Relaxed structures: Fm-3m MgO(100) on Fd-3m C(110)

6 cells of MgO(100) on 6 of C(110), with [011] along [1-1-1]; the film is strained by +4.2% and −1.8% in the plane and −0.5% along its normal. The learned potential PET-MAD placed the film on the substrate, for up to three pairs of terminations. DFT then relaxed up to 6 Å on each side of the interface, with the rest of the substrate held and the rest of the film rigid, and the same atoms of each slab alone.

The interface (132 C, 12 H, 54 Mg and 54 O atoms), relaxed in r2SCAN+rVV10:
252
Lattice="5.0329 3.5588 0 -5.0329 7.1176 0 0 0 46.08" pbc="T T F"
H -0.001 1.197 6.695
H -1.259 3.25 6.695
H 1.258 3.25 6.695
H 3.774 3.25 6.695
H -2.518 4.755 6.695
H -0.001 4.755 6.695
H 2.515 4.755 6.695
H -3.775 6.809 6.695
H -1.259 6.809 6.695
H 1.258 6.809 6.695
H -2.518 8.314 6.695
H -0.001 8.314 6.695
C 0 1.797 7.606
C 2.516 1.797 7.606
C -1.258 2.65 7.607
C 1.258 2.65 7.607
C -2.517 5.356 7.606
C 0 5.356 7.606
C 2.516 5.356 7.606
C -3.775 6.209 7.607
C -1.258 6.209 7.607
C 1.258 6.209 7.607
C 0 8.915 7.606
C -1.258 9.768 7.607
C 0 0.886 8.835
C -1.259 3.561 8.835
C 1.258 3.561 8.835
C 3.774 3.561 8.835
C -2.517 4.444 8.835
C 0 4.444 8.835
C 2.516 4.444 8.835
C -3.775 7.12 8.835
C -1.259 7.12 8.835
C 1.258 7.12 8.835
C -2.517 8.003 8.835
C 0 8.003 8.835
C 0 1.778 10.091
C -1.259 2.669 10.091
C 1.258 2.669 10.091
C 3.774 2.669 10.091
C -2.516 5.337 10.091
C 0 5.337 10.091
C 2.517 5.337 10.091
C -3.775 6.227 10.091
C -1.259 6.228 10.091
C 1.258 6.228 10.091
C -2.516 8.896 10.091
C 0 8.896 10.091
C 0 0.89 11.345
C -1.258 3.559 11.345
C 1.258 3.559 11.345
C 3.775 3.559 11.345
C -2.517 4.449 11.345
C 0 4.449 11.345
C 2.517 4.448 11.345
C -3.775 7.118 11.345
C -1.258 7.118 11.345
C 1.258 7.118 11.345
C -2.517 8.007 11.345
C 0 8.007 11.345
C 0 1.779 12.604
C 2.516 1.779 12.604
C -1.258 2.669 12.604
C 1.258 2.669 12.604
C 3.775 2.669 12.604
C -2.517 5.338 12.604
C 0 5.338 12.604
C 2.517 5.338 12.604
C -3.775 6.228 12.604
C -1.258 6.228 12.604
C 1.258 6.228 12.604
C 0 8.897 12.604
C 0 0.89 13.862
C -1.258 3.559 13.862
C 1.258 3.559 13.862
C 3.775 3.559 13.862
C -2.517 4.449 13.862
C 0 4.449 13.862
C 2.517 4.448 13.862
C -3.775 7.118 13.862
C -1.258 7.118 13.862
C 1.258 7.118 13.862
C -2.517 8.007 13.862
C 0 8.007 13.862
C 0 1.779 15.12
C 2.516 1.779 15.12
C -1.258 2.669 15.12
C 1.258 2.669 15.12
C 3.775 2.669 15.12
C -2.517 5.338 15.12
C 0 5.338 15.12
C 2.517 5.338 15.12
C -3.775 6.228 15.12
C -1.258 6.228 15.12
C 1.258 6.228 15.12
C 0 8.897 15.12
C 0 0.89 16.378
C -1.258 3.559 16.378
C 1.258 3.559 16.378
C 3.775 3.559 16.378
C -2.517 4.449 16.378
C 0 4.449 16.378
C 2.517 4.448 16.378
C -3.775 7.118 16.378
C -1.258 7.118 16.378
C 1.258 7.118 16.378
C -2.517 8.007 16.378
C 0 8.007 16.378
C 0.009 1.786 17.631
C -1.251 2.667 17.633
C 1.266 2.668 17.632
C -2.517 5.343 17.632
C -0.001 5.344 17.631
C 2.523 5.339 17.634
C -3.777 6.225 17.633
C -1.26 6.226 17.631
C 1.261 6.223 17.634
C -2.515 8.896 17.634
C -0.005 8.899 17.632
C -1.261 9.783 17.631
C 0.001 0.855 18.922
C -1.258 3.597 18.926
C 1.258 3.591 18.923
C 3.777 3.592 18.922
C -2.518 4.417 18.922
C 0.003 4.415 18.92
C 2.518 4.412 18.927
C 1.26 7.148 18.925
C -3.773 7.153 18.927
C -1.257 7.152 18.923
C -2.515 7.976 18.925
C 0.002 7.97 18.925
C -0.001 1.889 19.971
C 2.513 1.878 20.003
C -1.264 2.564 19.977
C 1.258 2.572 19.995
C -2.519 5.44 19.981
C -0.005 5.443 19.98
C 2.515 5.439 19.99
C -3.776 6.124 19.982
C -1.261 6.125 19.989
C 1.257 6.123 19.981
C 0 9.004 19.976
C -1.261 9.683 19.978
O 0.406 1.451 22.926
O 2.93 3.247 22.925
Mg 0.833 3.537 22.947
O -1.268 3.831 22.903
Mg 3.342 5.313 22.948
Mg -0.848 5.909 22.937
O -2.947 6.209 22.947
O -0.424 7.982 22.909
Mg -2.526 8.28 22.936
O 1.249 5.612 22.953
Mg 1.669 7.687 22.962
Mg -0.007 10.061 22.954
Mg 0.41 1.457 25.022
Mg 2.928 3.24 25.021
O 0.828 3.531 25.024
Mg -1.266 3.832 25.022
O 3.349 5.318 25.029
Mg 1.249 5.61 25.024
O -0.849 5.907 25.025
Mg -2.943 6.208 25.023
O 1.67 7.689 25.029
Mg -0.429 7.982 25.022
O -2.523 8.285 25.022
O -0.012 10.056 25.029
O 0.412 1.458 27.109
O 2.927 3.239 27.109
Mg 0.83 3.534 27.109
O -1.266 3.832 27.109
Mg 3.348 5.314 27.109
O 1.249 5.61 27.109
Mg -0.847 5.907 27.109
O -2.944 6.205 27.109
Mg 1.67 7.687 27.109
O -0.428 7.982 27.109
Mg -2.525 8.281 27.109
Mg -0.009 10.059 27.109
Mg 0.412 1.458 29.192
Mg 2.928 3.237 29.192
O 0.831 3.534 29.192
Mg -1.266 3.831 29.192
O 3.347 5.313 29.192
Mg 1.25 5.61 29.192
O -0.847 5.907 29.192
Mg -2.944 6.203 29.192
O 1.67 7.686 29.192
Mg -0.427 7.983 29.192
O -2.524 8.279 29.192
O -0.008 10.059 29.192
O 0.412 1.458 31.274
O 2.928 3.237 31.274
Mg 0.831 3.534 31.274
O -1.266 3.831 31.274
Mg 3.347 5.313 31.274
O 1.25 5.61 31.274
Mg -0.847 5.907 31.274
O -2.944 6.203 31.274
Mg 1.67 7.686 31.274
O -0.427 7.983 31.274
Mg -2.524 8.279 31.274
Mg -0.008 10.059 31.274
Mg 0.412 1.458 33.355
Mg 2.928 3.237 33.355
O 0.831 3.534 33.355
Mg -1.266 3.831 33.355
O 3.347 5.313 33.355
Mg 1.25 5.61 33.355
O -0.847 5.907 33.355
Mg -2.944 6.203 33.355
O 1.67 7.686 33.355
Mg -0.427 7.983 33.355
O -2.524 8.279 33.355
O -0.008 10.059 33.355
O 0.41 1.457 35.422
O 2.926 3.236 35.422
Mg 0.828 3.532 35.438
O -1.268 3.829 35.422
Mg 3.345 5.312 35.438
O 1.248 5.609 35.422
Mg -0.849 5.905 35.438
O -2.946 6.202 35.422
Mg 1.667 7.684 35.438
O -0.429 7.981 35.422
Mg -2.527 8.277 35.438
Mg -0.01 10.057 35.438
Mg 0.409 1.456 37.519
Mg 2.926 3.235 37.519
O 0.828 3.532 37.501
Mg -1.268 3.828 37.519
O 3.344 5.311 37.501
Mg 1.248 5.608 37.519
O -0.85 5.904 37.501
Mg -2.946 6.201 37.519
O 1.667 7.684 37.501
Mg -0.429 7.98 37.519
O -2.527 8.277 37.501
O -0.011 10.056 37.501
O 0.409 1.455 39.611
O 2.926 3.235 39.611
Mg 0.829 3.531 39.592
O -1.268 3.828 39.611
Mg 3.345 5.31 39.592
O 1.248 5.607 39.611
Mg -0.849 5.903 39.592
O -2.946 6.2 39.611
Mg 1.667 7.683 39.592
O -0.43 7.98 39.611
Mg -2.527 8.276 39.592
Mg -0.01 10.055 39.592

The strained slab of Fm-3m MgO(100) alone (54 Mg and 54 O atoms), relaxed in r2SCAN+rVV10:
108
Lattice="5.0329 3.5588 0 -5.0329 7.1176 0 0 0 30.24" pbc="T T F"
O 0.418 1.448 6.761
O 2.934 3.227 6.761
Mg 0.837 3.524 6.803
O -1.26 3.82 6.761
Mg 3.354 5.303 6.803
O 1.256 5.6 6.76
Mg -0.841 5.896 6.803
O -2.938 6.193 6.76
Mg 1.676 7.676 6.803
O -0.421 7.972 6.761
Mg -2.518 8.269 6.803
Mg -0.002 10.048 6.803
Mg 0.418 1.448 8.865
Mg 2.934 3.227 8.865
O 0.837 3.524 8.872
Mg -1.26 3.82 8.865
O 3.354 5.303 8.872
Mg 1.256 5.6 8.865
O -0.841 5.896 8.872
Mg -2.938 6.193 8.865
O 1.676 7.676 8.872
Mg -0.421 7.972 8.865
O -2.518 8.269 8.872
O -0.002 10.048 8.872
O 0.418 1.448 10.954
O 2.934 3.227 10.954
Mg 0.837 3.524 10.955
O -1.26 3.82 10.954
Mg 3.354 5.303 10.955
O 1.257 5.6 10.954
Mg -0.84 5.896 10.955
O -2.938 6.193 10.954
Mg 1.676 7.676 10.955
O -0.421 7.972 10.954
Mg -2.518 8.269 10.955
Mg -0.002 10.048 10.955
Mg 0.418 1.448 13.039
Mg 2.934 3.228 13.039
O 0.837 3.524 13.039
Mg -1.26 3.821 13.039
O 3.354 5.303 13.039
Mg 1.257 5.6 13.039
O -0.84 5.897 13.039
Mg -2.937 6.193 13.039
O 1.676 7.676 13.039
Mg -0.421 7.973 13.039
O -2.518 8.269 13.039
O -0.001 10.049 13.039
O 0.418 1.448 15.12
O 2.934 3.228 15.12
Mg 0.837 3.524 15.12
O -1.26 3.821 15.12
Mg 3.354 5.303 15.12
O 1.257 5.6 15.12
Mg -0.84 5.897 15.12
O -2.937 6.193 15.12
Mg 1.676 7.676 15.12
O -0.421 7.973 15.12
Mg -2.518 8.269 15.12
Mg -0.001 10.049 15.12
Mg 0.418 1.448 17.202
Mg 2.934 3.228 17.202
O 0.837 3.524 17.202
Mg -1.26 3.821 17.202
O 3.354 5.303 17.202
Mg 1.257 5.6 17.202
O -0.84 5.897 17.202
Mg -2.937 6.193 17.202
O 1.676 7.676 17.202
Mg -0.421 7.973 17.202
O -2.518 8.269 17.202
O -0.001 10.049 17.202
O 0.416 1.447 19.269
O 2.932 3.226 19.269
Mg 0.835 3.522 19.285
O -1.262 3.819 19.269
Mg 3.351 5.302 19.285
O 1.255 5.599 19.269
Mg -0.843 5.895 19.285
O -2.939 6.192 19.269
Mg 1.674 7.674 19.285
O -0.423 7.971 19.269
Mg -2.521 8.267 19.285
Mg -0.004 10.047 19.285
O 0.834 3.522 21.348
O 3.351 5.301 21.348
O -0.843 5.895 21.348
O 1.673 7.674 21.348
O -2.521 8.267 21.348
O -0.005 10.046 21.348
Mg 0.416 1.446 21.366
Mg 2.932 3.225 21.366
Mg -1.262 3.819 21.366
Mg 1.255 5.598 21.366
Mg -2.94 6.191 21.366
Mg -0.423 7.97 21.366
Mg 0.835 3.521 23.438
Mg 3.352 5.3 23.438
Mg -0.843 5.893 23.438
Mg 1.674 7.673 23.438
Mg -2.52 8.266 23.438
Mg -0.004 10.045 23.438
O 0.416 1.445 23.458
O 2.932 3.225 23.458
O -1.262 3.818 23.458
O 1.254 5.597 23.458
O -2.94 6.19 23.458
O -0.423 7.97 23.458
